Computed properties of SnSiS2Te2 (P21)

SnSiS2Te2 was built from SiSTe (P21/c; itself a constructed crystal) by replacing 50% of the Si by Sn in an ordered pattern.

r2SCAN+D3(BJ): meta-GGA DFT (our DFT code), gave the structure
HSE06+D3(BJ): hybrid DFT (our DFT code), relaxed for itself

Computing times, on virtual CPUs of a shared Intel Xeon server
Method | k-points | One run
r2SCAN+D3(BJ) (our DFT code) | 4×4×5 | 3.7 min on 2 CPUs
r2SCAN+rVV10 (our DFT code) | 4×4×5 | 2.4 min on 2 CPUs
DD-r2SCANH (our DFT code) | 2×2×3 | 4.2 min on 2 CPUs
HSE06+D3(BJ) (our DFT code) | 2×2×3 | 4.9 min on 1 CPU
One run is the wall time to compute the 12-atom cell from scratch, at fixed geometry with those k-points, plus any analysis of its bands, orbitals and charges, which differs between methods. One run of DD-r2SCANH (our DFT code) leaves out the run for its permittivity. Semilocal runs correct the energies, forces and stresses of HSE06+D3(BJ) (our DFT code) for a coarse k-mesh, and a single run's time leaves them out.

Spin-orbit coupling is left out of the properties listed below, though the crystal holds Te. The formation energy's elemental references include the S8 molecule. HSE06+D3(BJ) (our DFT code): In tests on layered crystals, this functional made a layer's own lattice about 1% too small, and put the layers about 3% too close. The HSE06+D3(BJ) k-mesh is coarse, which can put its gap about 0.05 eV off.

The crystal is monoclinic (P21). Its primitive cell in fractional coordinates:
a, b, c = 7.427, 8.004, 6.938 Å; α, β, γ = 90°, 112.05°, 90°
Sn 0.1376 0.1358 0.1505
Sn 0.8624 0.6358 0.3495
Si 0.8625 0.876 0.8649
Si 0.1375 0.376 0.6351
S 0.2151 0.5975 0.5131
S 0.8278 0.3659 0.4978
S 0.7849 0.0975 0.9869
S 0.1722 0.8659 0.0022
Te 0.2947 0.1142 0.5759
Te 0.7153 0.9107 0.4737
Te 0.7053 0.6142 0.9241
Te 0.2847 0.4107 0.0263

At 0 K, r2SCAN+D3(BJ) finds no imaginary vibration at the zone centre.

Band gap (eV): r2SCAN+D3(BJ) gives 1.63, HSE06+D3(BJ) gives 1.90
Formation energy (eV/atom): r2SCAN+D3(BJ) gives −0.361, HSE06+D3(BJ) gives −0.349
Volume per atom (Å³): r2SCAN+D3(BJ) gives 31.86, HSE06+D3(BJ) gives 29.36
Harmonic-mean electron mass (m_e): HSE06+D3(BJ) gives 0.965

In r2SCAN+D3(BJ) the gap is indirect; the valence edge is mainly Te p; the conduction edge is mainly Te p, Sn s and S p. BEEF-vdW in the program VASP disagrees on the harmonic-mean electron mass, giving 2.471 m_e. rVV10 in our DFT code disagrees on the band gap, giving 0.82 eV. The machine-learned potential PET-OMAD-S+D3(BJ) has no result, as it relaxes the crystal to another structure.